Relaxed structures from a DFT study of an As dangling bond (backed by three Ga) near the interface of HfO2 on GaAs(110)

They can include metastable forms and reference structures, such as a clean host or a free molecule. Learned potentials proposed many of the starting structures, and made any amorphous part.

A reaction's end (As48Ga48H5Hf39O78, charge +1), relaxed in r2SCAN:
218
Lattice="11.3358 0 0 0 12.0234 0 -0.0142 0.5917 27.5038" pbc="T T T"
As 7.058 0.131 0
Ga 8.226 2.282 0.115
As 1.25 0.127 0.294
As 6.882 4.387 0.282
Ga 2.832 2.07 0.429
As 1.317 4.069 0.421
Ga 8.75 10.451 0.524
Ga 8.479 6.184 0.601
Ga 2.652 10.165 0.57
As 1.284 8.094 0.704
As 7.358 8.407 0.734
Ga 2.631 6.052 0.783
Ga 5.845 0.212 2.207
As 9.817 2.208 2.195
Ga 0.041 0.272 2.411
As 4.288 2.141 2.414
Ga 5.645 4.194 2.427
As 4.294 10.276 2.374
Ga 11.295 4.131 2.452
As 4.311 6.231 2.499
As 9.918 6.185 2.547
Ga 5.667 8.277 2.561
As 9.993 10.294 2.588
Ga 11.257 8.225 2.697
Ga 8.512 2.181 4.31
As 1.433 0.246 4.439
As 7.075 0.195 4.354
As 1.451 4.184 4.403
As 7.073 4.17 4.421
Ga 2.857 10.267 4.414
Ga 2.913 2.192 4.451
Ga 2.849 6.21 4.495
Ga 8.461 6.178 4.514
As 7.101 8.223 4.521
Ga 8.496 10.251 4.52
As 1.462 8.23 4.555
As 9.921 2.204 6.342
Ga 5.681 0.197 6.38
Ga 0.021 4.196 6.402
As 4.246 10.231 6.435
Ga 0.013 0.213 6.462
As 4.268 2.193 6.478
Ga 5.678 4.191 6.454
As 4.274 6.203 6.489
As 9.93 6.2 6.467
Ga 0.009 8.213 6.535
Ga 5.662 8.228 6.499
As 9.942 10.222 6.498
As 7.109 0.179 8.37
Ga 8.507 2.2 8.361
As 1.452 4.204 8.386
As 1.404 0.199 8.493
Ga 2.839 2.183 8.479
As 7.086 4.197 8.454
Ga 2.86 6.206 8.504
Ga 8.502 6.204 8.467
As 1.442 8.2 8.513
As 7.09 8.22 8.487
Ga 2.827 10.23 8.454
Ga 8.536 10.206 8.511
As 9.967 2.216 10.338
Ga 5.669 12.203 10.348
Ga 0.055 4.211 10.371
Ga 5.625 4.19 10.446
As 4.236 2.168 10.489
As 4.257 6.219 10.529
As 9.925 6.186 10.458
Ga 0.046 8.155 10.533
Ga 5.641 8.247 10.47
As 4.196 10.23 10.474
As 9.989 10.173 10.516
Ga 0.013 12.221 10.545
As 7.27 12.192 12.216
Ga 8.489 2.285 12.257
As 1.515 4.177 12.335
As 7.026 4.202 12.442
Ga 8.379 6.223 12.365
As 7.017 8.237 12.472
Ga 8.561 10.129 12.503
Ga 2.73 10.217 12.496
Ga 2.904 2.141 12.59
As 1.451 8.122 12.569
As 1.362 12.24 12.637
Ga 2.963 6.15 12.656
Ga 5.657 12.108 13.933
As 10.011 2.333 14.211
Ga 11.315 4.493 14.152
As 9.667 6.242 14.415
Ga 11.174 8.197 14.413
As 4.142 10.233 14.418
Ga 5.687 4.167 14.523
Ga 5.641 8.254 14.525
As 4.333 2.072 14.58
Ga 11.124 12.221 14.618
As 9.787 10.191 14.687
As 4.291 6.188 14.764
H 8.951 2.387 15.292
O 1.156 5.037 15.433
O 6.474 11.674 15.598
H 6.583 8.487 15.75
O 7.024 4.137 15.955
O 0.407 8.016 16.317
O 0.088 0.721 16.51
Hf 4.377 11.928 16.617
Hf 8.331 5.619 16.735
Hf 1.57 6.256 16.811
O 8.663 7.884 17.225
O 9.068 3.825 17.31
Hf 10.237 9.057 17.322
O 6.532 6.307 17.439
Hf 7.244 11.618 17.372
O 3.091 1.19 17.475
O 5.866 1.199 17.468
O 2.733 10.751 17.486
Hf 10.399 2.336 17.615
Hf 6.93 2.872 17.606
O 3.244 7.5 17.631
O 8.547 1.311 17.677
O 2.89 4.927 17.718
O 5.383 10.518 17.804
O 8.981 10.65 17.807
O 5.099 3.785 17.852
O 0.238 5.541 18.041
Hf 4.638 5.952 18.008
Hf 1.305 12.201 18.051
O 1.092 2.478 18.196
Hf 3.216 3.028 18.372
Hf 3.705 9.299 18.477
O 0.049 10.44 18.694
O 8.714 5.947 18.763
Hf 7.418 7.56 18.943
O 10.825 0.958 19.124
O 10.641 7.943 19.057
O 5.273 7.744 19.263
O 7.276 11.801 19.486
Hf 10.556 5.934 19.634
Hf 9.356 11.696 19.574
O 7.163 3.219 19.653
O 10.43 3.481 19.672
O 2.15 9.07 19.867
O 7.698 9.271 19.885
O 1.933 0.671 19.986
O 4.345 2.129 20.039
O 4.93 5.216 19.983
O 2.269 3.745 20.056
O 4.196 10.366 20.231
Hf 0.727 2.415 20.421
Hf 0.162 9.164 20.372
Hf 6.283 10.49 20.607
Hf 8.788 3.394 20.907
O 7.241 6.824 20.86
O 8.945 1.256 20.957
Hf 5.537 3.434 20.953
O 0.675 6.382 21.049
O 10.126 10.618 21.099
Hf 3.494 0.573 21.233
O 9.423 5.284 21.237
Hf 5.253 6.751 21.286
O 3.29 7.065 21.45
Hf 2.263 5.16 21.558
O 5.433 12.105 21.604
O 10.047 8.036 21.687
Hf 3.122 9.153 21.739
O 5.305 8.818 21.877
O 0.186 1.274 22.079
O 0.894 3.696 22.112
O 7.222 4.341 22.119
O 4.132 4.292 22.246
O 1.145 8.921 22.243
O 7.507 10.815 22.344
O 2.917 1.863 22.585
Hf 8.207 6.246 22.577
O 3.075 11.047 22.589
O 5.95 2.307 22.709
Hf 9.198 9.574 22.737
Hf 9.691 0.875 22.832
O 9.338 2.98 22.836
Hf 0.206 7.245 23.064
O 5.821 6.543 23.264
O 7.748 8.254 23.349
O 1.791 5.89 23.388
Hf 6.268 12.264 23.393
O 10.006 6.044 23.631
Hf 0.936 2.421 23.743
Hf 5.823 8.691 23.841
O 10.029 11.136 23.799
Hf 4.215 3.018 23.946
O 7.929 1.114 24.025
Hf 7.636 3.151 23.986
O 3.573 8.778 23.951
O 10.251 8.595 24.182
O 5.551 10.596 24.323
O 4.607 0.956 24.497
O 7.821 5.303 24.469
O 10.704 1.449 24.6
Hf 3.403 11.408 24.569
O 1.715 12.457 24.669
O 2.423 3.21 24.826
O 4.012 5.011 24.802
O 0.188 4.218 24.896
O 5.941 3.517 25.006
Hf 5.839 5.563 25.183
O 0.872 7.271 25.174
Hf 2.035 5.247 25.293
O 0.946 9.888 25.31
Hf 9.827 5.085 25.391
Hf 11.293 11.684 25.402
O 5.798 7.619 25.634
Hf 2.522 8.546 25.646
O 8.824 3.366 25.779
Hf 10.718 8.589 26.087
O 3.421 10.307 26.302
O 3.152 6.8 26.402
H 5.901 8.002 26.519
O 9.714 6.803 26.559
O 10.007 10.447 26.609
H 3.88 2.653 26.781
H 6.442 9.355 27.074

A reaction's end (As48Ga48H5Hf39O78, charge +1), relaxed in r2SCAN:
218
Lattice="11.3358 0 0 0 12.0234 0 -0.0142 0.5917 27.5038" pbc="T T T"
Ga 8.255 2.351 0.102
As 7.225 0.141 0.209
As 1.254 0.103 0.301
As 6.895 4.378 0.296
Ga 2.846 2.028 0.434
As 1.358 4.03 0.435
As 7.315 8.275 0.515
Ga 8.728 10.243 0.503
Ga 8.504 6.166 0.6
Ga 2.653 10.146 0.568
As 1.295 8.072 0.717
Ga 2.648 6.029 0.787
As 9.831 2.17 2.217
Ga 5.827 0.177 2.283
Ga 0.024 0.22 2.389
As 4.299 2.122 2.429
Ga 11.329 4.085 2.438
Ga 5.668 4.172 2.423
Ga 5.763 8.229 2.419
As 4.327 10.216 2.36
As 4.342 6.216 2.491
As 9.948 6.137 2.564
As 9.98 10.225 2.601
Ga 11.274 8.167 2.696
Ga 8.524 2.163 4.321
As 1.434 0.2 4.428
As 7.097 0.172 4.396
Ga 2.909 2.16 4.442
As 7.08 4.147 4.431
As 1.466 4.17 4.411
Ga 2.885 10.231 4.391
Ga 8.476 6.149 4.506
Ga 2.878 6.19 4.473
As 7.109 8.186 4.48
Ga 8.493 10.201 4.525
As 1.478 8.209 4.562
As 9.938 2.188 6.349
Ga 5.681 0.181 6.394
Ga 0.032 4.184 6.401
As 4.252 10.215 6.43
Ga 0.025 0.19 6.454
As 4.261 2.177 6.48
Ga 5.681 4.171 6.45
As 4.279 6.19 6.484
As 9.937 6.185 6.469
Ga 0.019 8.191 6.53
Ga 5.671 8.21 6.464
As 9.95 10.204 6.503
Ga 8.513 2.193 8.361
As 1.455 4.2 8.388
Ga 2.832 10.218 8.447
As 7.109 12.201 8.38
As 1.408 0.189 8.494
Ga 2.838 2.176 8.479
As 7.085 4.191 8.454
Ga 2.866 6.199 8.496
Ga 8.502 6.199 8.463
As 1.443 8.194 8.516
As 7.088 8.216 8.465
Ga 8.535 10.199 8.509
As 9.969 2.218 10.338
Ga 0.054 4.214 10.372
Ga 5.623 4.189 10.446
Ga 5.665 12.206 10.354
As 4.231 2.17 10.489
As 4.257 6.223 10.521
As 9.921 6.189 10.453
Ga 0.043 8.156 10.535
Ga 5.641 8.248 10.454
As 4.194 10.232 10.47
As 9.986 10.176 10.513
Ga 0.015 12.219 10.547
As 7.265 12.202 12.214
Ga 8.486 2.293 12.255
As 1.512 4.188 12.331
As 7.02 4.21 12.439
Ga 8.375 6.229 12.362
As 7.015 8.246 12.456
Ga 8.559 10.139 12.506
Ga 2.727 10.223 12.497
Ga 2.897 2.15 12.59
As 1.446 8.131 12.568
As 1.357 12.248 12.641
Ga 2.962 6.159 12.652
Ga 5.657 12.126 13.939
Ga 11.312 4.511 14.15
As 10.005 2.352 14.2
As 9.66 6.255 14.407
Ga 11.166 8.209 14.418
As 4.147 10.246 14.408
Ga 5.682 4.179 14.528
Ga 5.636 8.262 14.511
As 4.327 2.087 14.572
Ga 11.11 12.241 14.631
As 4.287 6.202 14.746
As 9.78 10.206 14.678
H 8.955 2.413 15.289
O 1.156 5.075 15.417
O 6.475 11.698 15.594
H 6.59 8.493 15.724
O 7.013 4.145 15.951
O 0.397 8.034 16.309
O 0.073 0.737 16.509
Hf 4.366 11.944 16.624
Hf 8.321 5.636 16.735
Hf 1.559 6.271 16.824
O 8.656 7.911 17.212
O 9.058 3.84 17.304
Hf 10.238 9.081 17.332
O 6.521 6.32 17.431
Hf 7.236 11.636 17.378
O 3.076 1.207 17.469
O 5.849 1.215 17.467
O 2.73 10.768 17.48
Hf 10.383 2.351 17.644
Hf 6.92 2.887 17.615
O 3.233 7.507 17.629
O 8.523 1.333 17.677
O 2.884 4.936 17.704
O 5.373 10.529 17.777
O 8.98 10.677 17.811
O 5.089 3.804 17.856
O 0.224 5.545 18.038
Hf 4.632 5.961 18.018
Hf 1.289 12.208 18.056
O 1.075 2.481 18.201
Hf 3.203 3.039 18.377
Hf 3.703 9.312 18.475
O 8.711 5.971 18.743
O 0.067 10.436 18.675
Hf 7.419 7.591 18.93
O 10.802 0.951 19.13
O 10.634 7.954 19.05
O 5.277 7.782 19.238
O 7.25 11.809 19.484
Hf 10.545 5.946 19.637
Hf 9.322 11.706 19.606
O 7.156 3.237 19.656
O 10.415 3.477 19.674
O 2.155 9.08 19.863
O 7.705 9.295 19.887
O 1.924 0.687 19.985
O 4.336 2.156 20.038
O 2.248 3.761 20.048
O 4.908 5.248 19.987
O 4.199 10.385 20.219
Hf 0.715 2.422 20.436
Hf 0.167 9.17 20.37
Hf 6.277 10.492 20.64
O 7.249 6.834 20.828
Hf 8.775 3.404 20.929
O 8.929 1.264 20.98
Hf 5.524 3.467 20.957
O 0.67 6.39 21.04
O 10.138 10.616 21.09
Hf 3.49 0.593 21.231
O 9.407 5.295 21.225
Hf 5.261 6.816 21.27
O 3.287 7.076 21.449
Hf 2.271 5.171 21.553
O 5.428 12.127 21.597
O 10.048 8.047 21.678
Hf 3.129 9.171 21.739
O 5.296 8.84 21.882
O 0.162 1.287 22.09
O 0.902 3.698 22.119
O 7.214 4.351 22.117
O 4.106 4.282 22.247
O 1.142 8.928 22.236
O 7.542 10.872 22.331
O 2.907 1.86 22.596
Hf 8.183 6.27 22.574
O 3.058 11.065 22.57
O 5.941 2.328 22.711
Hf 9.195 9.583 22.733
Hf 9.666 0.904 22.87
O 9.32 3.001 22.86
Hf 0.206 7.252 23.051
O 5.862 6.52 23.197
O 7.742 8.275 23.326
O 1.785 5.897 23.378
Hf 6.265 12.283 23.386
O 10 6.052 23.605
Hf 0.955 2.415 23.749
O 10.028 11.145 23.806
Hf 5.814 8.653 23.933
O 3.545 8.804 23.939
Hf 4.232 3.05 23.964
Hf 7.586 3.191 23.997
O 7.908 1.145 24.064
O 10.242 8.595 24.181
O 5.528 10.615 24.271
O 4.613 0.969 24.511
O 7.816 5.328 24.48
Hf 3.424 11.405 24.548
O 10.716 1.454 24.619
O 1.718 12.445 24.672
O 2.436 3.215 24.848
O 4.014 5.053 24.787
O 0.195 4.221 24.895
O 5.925 3.54 25.031
Hf 5.825 5.702 25.198
O 0.881 7.272 25.167
Hf 2.042 5.256 25.279
O 0.944 9.864 25.322
Hf 9.826 5.087 25.358
Hf 11.302 11.67 25.392
O 5.744 7.639 25.599
Hf 2.546 8.542 25.646
O 8.824 3.376 25.794
Hf 10.732 8.564 26.075
O 3.379 10.326 26.295
O 3.122 6.781 26.417
O 9.766 6.754 26.572
O 10.028 10.427 26.616
H 3.907 2.579 26.805
H 5.856 10.299 26.933
H 5.883 11.071 26.88

A reaction's end (As48Ga48H5Hf39O78, charge +1), relaxed in r2SCAN:
218
Lattice="11.3358 0 0 0 12.0234 0 -0.0142 0.5917 27.5038" pbc="T T T"
Ga 8.202 2.26 0.09
As 1.282 0.134 0.282
As 6.895 4.374 0.268
Ga 2.866 2.08 0.439
As 1.308 4.042 0.442
Ga 8.755 10.361 0.46
As 7.365 8.316 0.639
Ga 8.499 6.149 0.663
As 1.349 8.1 0.684
Ga 2.641 5.996 0.828
Ga 2.62 10.203 0.759
Ga 5.883 0.194 2.211
As 9.808 2.166 2.189
Ga 0.032 0.239 2.397
As 4.323 2.119 2.416
Ga 5.687 4.172 2.42
As 4.349 10.249 2.439
Ga 11.31 4.065 2.476
As 4.336 6.199 2.515
Ga 5.717 8.227 2.509
As 9.993 10.243 2.542
As 9.972 6.131 2.567
Ga 11.28 8.189 2.688
Ga 8.532 2.154 4.317
As 1.443 0.213 4.424
As 7.103 0.165 4.359
As 1.477 4.144 4.414
As 7.1 4.147 4.423
Ga 2.937 2.156 4.45
Ga 2.871 6.177 4.505
Ga 8.492 6.155 4.519
As 7.124 8.194 4.495
Ga 2.873 10.238 4.455
Ga 8.521 10.217 4.503
As 1.483 8.199 4.55
As 9.942 2.18 6.346
Ga 5.704 0.171 6.383
Ga 0.044 4.17 6.41
Ga 0.031 0.189 6.458
As 4.29 2.164 6.476
Ga 5.698 4.166 6.452
As 4.294 6.178 6.494
As 9.952 6.175 6.474
Ga 0.026 8.188 6.534
Ga 5.686 8.2 6.484
As 4.271 10.206 6.456
As 9.961 10.197 6.486
Ga 8.525 2.182 8.364
As 1.472 4.185 8.391
As 7.13 12.182 8.37
Ga 2.857 2.162 8.478
As 7.102 4.177 8.455
Ga 2.878 6.189 8.51
Ga 8.52 6.184 8.471
As 1.458 8.18 8.513
As 7.108 8.2 8.476
Ga 2.843 10.21 8.467
Ga 8.555 10.185 8.504
As 1.42 12.202 8.491
As 9.986 2.202 10.339
Ga 5.684 12.189 10.346
Ga 0.073 4.197 10.377
Ga 5.637 4.176 10.447
As 4.249 2.152 10.487
As 4.271 6.206 10.532
As 9.942 6.171 10.46
Ga 0.062 8.141 10.536
Ga 5.656 8.233 10.462
As 4.212 10.216 10.48
As 10.006 10.158 10.511
Ga 0.028 12.206 10.546
As 7.285 12.184 12.208
Ga 8.502 2.276 12.255
As 1.528 4.17 12.342
As 7.038 4.192 12.439
Ga 8.392 6.213 12.365
As 7.032 8.229 12.462
Ga 8.574 10.122 12.499
Ga 2.747 10.209 12.504
Ga 2.911 2.129 12.586
As 1.463 8.115 12.576
As 1.371 12.229 12.641
Ga 2.976 6.144 12.663
Ga 5.68 12.104 13.931
As 10.018 2.334 14.209
Ga 11.325 4.494 14.157
As 9.674 6.239 14.415
Ga 11.177 8.197 14.419
As 4.165 10.23 14.419
Ga 5.7 4.163 14.523
Ga 5.659 8.249 14.518
As 4.349 2.066 14.565
Ga 11.123 12.223 14.623
As 9.791 10.191 14.684
As 4.31 6.183 14.762
H 8.964 2.383 15.296
O 1.157 5.055 15.439
O 6.507 11.701 15.589
H 6.609 8.481 15.735
O 7.029 4.132 15.955
O 0.4 8.027 16.325
O 0.071 0.728 16.518
Hf 4.364 11.956 16.605
Hf 8.333 5.621 16.736
Hf 1.561 6.27 16.825
O 8.662 7.891 17.22
O 9.067 3.829 17.31
Hf 10.231 9.073 17.329
O 6.536 6.309 17.43
Hf 7.222 11.616 17.382
O 3.074 1.211 17.466
O 5.852 1.205 17.469
O 2.726 10.773 17.473
Hf 10.385 2.337 17.636
Hf 6.922 2.877 17.616
O 3.246 7.507 17.611
O 8.53 1.317 17.708
O 2.884 4.938 17.716
O 5.09 3.793 17.841
O 5.369 10.523 17.754
O 8.97 10.664 17.82
Hf 4.64 5.957 17.993
O 0.235 5.559 18.06
Hf 1.293 12.208 18.054
O 1.075 2.486 18.205
Hf 3.203 3.044 18.373
Hf 3.708 9.314 18.447
O 0.057 10.443 18.682
O 8.712 5.951 18.763
Hf 7.422 7.573 18.934
O 10.807 0.961 19.144
O 10.611 7.955 19.072
O 5.277 7.751 19.24
O 7.241 11.804 19.503
Hf 9.317 11.719 19.593
O 7.159 3.239 19.657
O 10.414 3.49 19.684
Hf 10.543 5.939 19.65
O 2.147 9.075 19.839
O 7.684 9.282 19.883
O 1.921 0.683 19.984
O 4.35 2.149 20.025
O 4.928 5.231 19.972
O 2.255 3.763 20.056
O 4.218 10.349 20.201
Hf 0.715 2.425 20.434
Hf 0.155 9.182 20.363
Hf 6.281 10.484 20.654
Hf 8.776 3.407 20.932
O 7.255 6.842 20.852
O 8.904 1.27 20.983
Hf 5.529 3.463 20.959
O 0.667 6.412 21.054
O 10.1 10.615 21.093
Hf 3.487 0.632 21.222
O 9.418 5.296 21.267
Hf 5.258 6.783 21.256
O 3.286 7.07 21.456
Hf 2.251 5.167 21.563
O 5.398 12.082 21.645
O 10.036 8.054 21.717
Hf 3.126 9.158 21.695
O 5.294 8.824 21.884
O 0.118 1.311 22.089
O 0.85 3.733 22.102
O 7.203 4.333 22.12
O 4.105 4.301 22.234
O 1.145 8.94 22.215
O 7.498 10.816 22.391
O 2.852 1.922 22.522
O 2.999 11.07 22.518
Hf 8.186 6.271 22.594
O 5.886 2.31 22.718
Hf 9.201 9.593 22.764
Hf 9.622 0.91 22.872
O 9.304 3.001 22.877
Hf 0.217 7.277 23.05
O 5.883 6.518 23.191
O 1.756 5.896 23.401
O 7.785 8.261 23.42
Hf 6.184 12.253 23.451
Hf 0.877 2.452 23.737
O 9.991 6.121 23.676
O 10.043 11.163 23.802
Hf 4.19 3.023 23.94
Hf 5.826 8.669 23.892
O 3.531 8.854 23.925
O 7.858 1.132 24.044
Hf 7.554 3.177 23.999
O 10.375 8.69 24.21
O 4.456 0.905 24.441
O 5.492 10.586 24.376
O 7.794 5.321 24.485
Hf 3.211 11.322 24.483
O 1.676 0.549 24.567
O 10.671 1.456 24.642
O 3.982 5.037 24.749
O 2.388 3.219 24.821
O 0.143 4.24 24.907
O 5.882 3.538 25.015
Hf 5.777 5.694 25.177
O 0.971 7.381 25.175
Hf 2.022 5.212 25.291
O 1.366 10.104 25.283
Hf 9.77 5.084 25.389
Hf 0.002 11.685 25.357
O 5.536 7.649 25.547
Hf 2.676 8.455 25.677
O 8.785 3.356 25.777
Hf 10.774 8.511 26.114
O 3.133 6.681 26.448
O 3.686 10.309 26.428
O 9.75 6.81 26.572
H 4.645 10.333 26.581
O 10.128 10.396 26.587
H 3.885 2.683 26.77
H 6.481 8.827 26.92
As 7.056 0.671 27.492

A reaction's end (As48Ga48H5Hf39O78, charge +1), relaxed in r2SCAN:
218
Lattice="11.3358 0 0 0 12.0234 0 -0.0142 0.5917 27.5038" pbc="T T T"
Ga 8.235 2.261 0.11
As 1.27 0.127 0.284
As 6.925 4.37 0.283
Ga 2.851 2.07 0.41
As 1.34 4.073 0.422
Ga 2.738 10.213 0.545
Ga 8.711 10.366 0.497
Ga 8.509 6.18 0.65
As 1.348 8.14 0.675
As 7.343 8.323 0.663
Ga 2.653 6.054 0.79
Ga 5.867 0.196 2.209
As 9.838 2.178 2.186
Ga 0.052 0.237 2.398
As 4.316 2.129 2.393
Ga 5.677 4.184 2.417
As 4.334 10.259 2.38
Ga 11.327 4.093 2.456
As 4.335 6.218 2.5
Ga 5.709 8.251 2.521
As 9.981 6.153 2.554
As 9.989 10.26 2.551
Ga 11.288 8.216 2.675
As 7.103 0.181 4.349
Ga 8.536 2.167 4.305
As 1.449 0.222 4.426
Ga 2.937 2.168 4.434
As 1.479 4.157 4.405
As 7.102 4.16 4.414
Ga 2.881 10.25 4.409
Ga 2.872 6.19 4.49
Ga 8.496 6.169 4.506
As 1.488 8.214 4.54
As 7.123 8.206 4.501
Ga 8.518 10.229 4.507
As 9.943 2.189 6.339
Ga 5.705 0.18 6.373
Ga 0.044 4.18 6.4
Ga 5.7 4.177 6.444
As 4.27 10.215 6.429
Ga 0.034 0.198 6.454
As 4.29 2.175 6.464
As 4.294 6.188 6.485
As 9.954 6.185 6.465
Ga 0.03 8.199 6.522
Ga 5.686 8.211 6.484
As 9.963 10.207 6.487
Ga 8.525 2.188 8.357
As 1.471 4.191 8.384
As 7.103 4.184 8.449
Ga 2.846 10.217 8.447
As 7.128 12.189 8.365
As 1.423 0.186 8.487
Ga 2.859 2.17 8.468
Ga 2.879 6.195 8.501
Ga 8.521 6.191 8.463
As 1.46 8.187 8.505
As 7.107 8.207 8.477
Ga 8.555 10.192 8.502
As 9.984 2.205 10.337
Ga 5.684 12.192 10.341
Ga 0.072 4.201 10.369
Ga 5.639 4.179 10.442
As 4.25 2.157 10.482
As 4.272 6.21 10.528
As 9.941 6.175 10.455
Ga 0.062 8.145 10.527
Ga 5.658 8.237 10.462
As 4.211 10.219 10.469
As 10.005 10.162 10.51
Ga 0.029 12.211 10.54
As 7.282 12.184 12.21
Ga 8.5 2.276 12.254
As 1.528 4.17 12.337
As 7.037 4.193 12.439
Ga 8.392 6.214 12.362
As 7.031 8.23 12.467
Ga 8.575 10.122 12.498
Ga 2.746 10.209 12.494
Ga 2.913 2.13 12.58
As 1.463 8.114 12.569
As 1.373 12.23 12.637
Ga 2.976 6.143 12.657
Ga 5.674 12.102 13.931
As 10.018 2.327 14.211
Ga 11.325 4.487 14.153
As 9.675 6.235 14.415
Ga 11.182 8.193 14.414
As 4.157 10.228 14.417
Ga 5.695 4.159 14.522
Ga 5.655 8.247 14.522
As 4.343 2.063 14.569
Ga 11.131 12.219 14.622
As 9.798 10.187 14.685
As 4.304 6.181 14.766
H 8.965 2.374 15.299
O 1.157 5.038 15.439
O 6.494 11.69 15.596
H 6.598 8.478 15.746
O 7.023 4.127 15.959
O 0.408 8.017 16.322
O 0.078 0.726 16.523
Hf 4.364 11.944 16.606
Hf 8.333 5.61 16.732
Hf 1.565 6.257 16.819
O 8.669 7.886 17.218
O 9.059 3.816 17.313
Hf 10.239 9.065 17.325
O 6.537 6.298 17.444
Hf 7.218 11.609 17.385
O 3.084 1.201 17.478
O 5.856 1.201 17.473
O 2.721 10.764 17.479
Hf 10.393 2.336 17.635
Hf 6.923 2.872 17.621
O 3.245 7.496 17.628
O 8.54 1.304 17.725
O 2.886 4.925 17.72
O 5.366 10.517 17.77
O 8.96 10.645 17.814
O 5.093 3.79 17.853
Hf 4.636 5.946 18.002
O 0.239 5.545 18.055
Hf 1.298 12.211 18.062
O 1.086 2.485 18.207
Hf 3.213 3.033 18.385
Hf 3.696 9.307 18.459
O 0.04 10.453 18.694
O 8.728 5.948 18.754
Hf 7.436 7.563 18.93
O 10.821 0.964 19.145
O 10.639 7.955 19.064
O 5.283 7.749 19.249
O 7.246 11.784 19.507
Hf 10.559 5.942 19.647
Hf 9.332 11.712 19.568
O 7.141 3.241 19.662
O 10.42 3.484 19.675
O 2.145 9.076 19.855
O 7.699 9.257 19.91
O 1.927 0.687 19.998
O 4.879 5.218 20
O 4.356 2.131 20.051
O 2.269 3.748 20.069
O 4.211 10.337 20.215
Hf 0.718 2.428 20.435
Hf 0.158 9.186 20.376
Hf 6.278 10.463 20.646
O 7.252 6.799 20.833
Hf 8.774 3.398 20.91
O 8.905 1.266 20.954
Hf 5.52 3.451 20.988
O 0.681 6.394 21.053
O 10.099 10.641 21.106
O 9.418 5.286 21.249
Hf 5.26 6.798 21.238
Hf 3.479 0.617 21.253
O 3.292 7.076 21.481
Hf 2.272 5.167 21.566
O 10.066 8.066 21.685
Hf 3.136 9.167 21.721
O 5.381 12.034 21.673
O 5.304 8.826 21.903
O 0.142 1.316 22.099
O 0.86 3.737 22.102
O 7.204 4.305 22.13
O 1.158 8.927 22.232
O 4.1 4.26 22.283
O 7.457 10.789 22.398
O 2.962 11.066 22.545
O 2.88 1.884 22.588
Hf 8.182 6.233 22.58
O 5.885 2.268 22.731
Hf 9.189 9.579 22.745
Hf 9.647 0.893 22.828
O 9.318 2.991 22.845
Hf 0.216 7.269 23.052
O 5.865 6.5 23.187
O 1.774 5.898 23.396
O 7.793 8.21 23.352
Hf 6.228 12.253 23.441
O 9.984 6.104 23.656
Hf 0.822 2.512 23.766
O 9.988 11.161 23.805
Hf 5.861 8.551 23.91
O 7.881 1.125 24.014
Hf 4.18 2.997 23.976
Hf 7.592 3.162 24.008
O 3.63 8.932 23.969
O 10.321 8.663 24.183
O 4.502 0.757 24.465
O 7.796 5.306 24.482
Hf 3.044 11.393 24.538
O 1.579 0.612 24.642
O 10.602 1.481 24.626
O 6.008 10.511 24.68
O 2.367 3.244 24.816
O 4.003 5.003 24.806
O 0.139 4.269 24.911
O 5.905 3.48 25.019
Hf 5.814 5.625 25.226
O 0.957 7.386 25.152
O 1.146 10.088 25.227
Hf 2.041 5.27 25.297
Hf 9.77 5.116 25.4
Hf 11.215 11.717 25.402
O 5.7 7.576 25.573
H 5.707 10.678 25.591
Hf 2.643 8.569 25.695
O 8.803 3.369 25.776
Hf 10.781 8.562 26.082
O 3.553 10.364 26.295
O 3.163 6.779 26.404
O 9.755 6.846 26.561
O 10.054 10.413 26.599
H 3.876 2.634 26.734
H 6.433 8.858 26.969
As 7.056 0.695 27.5
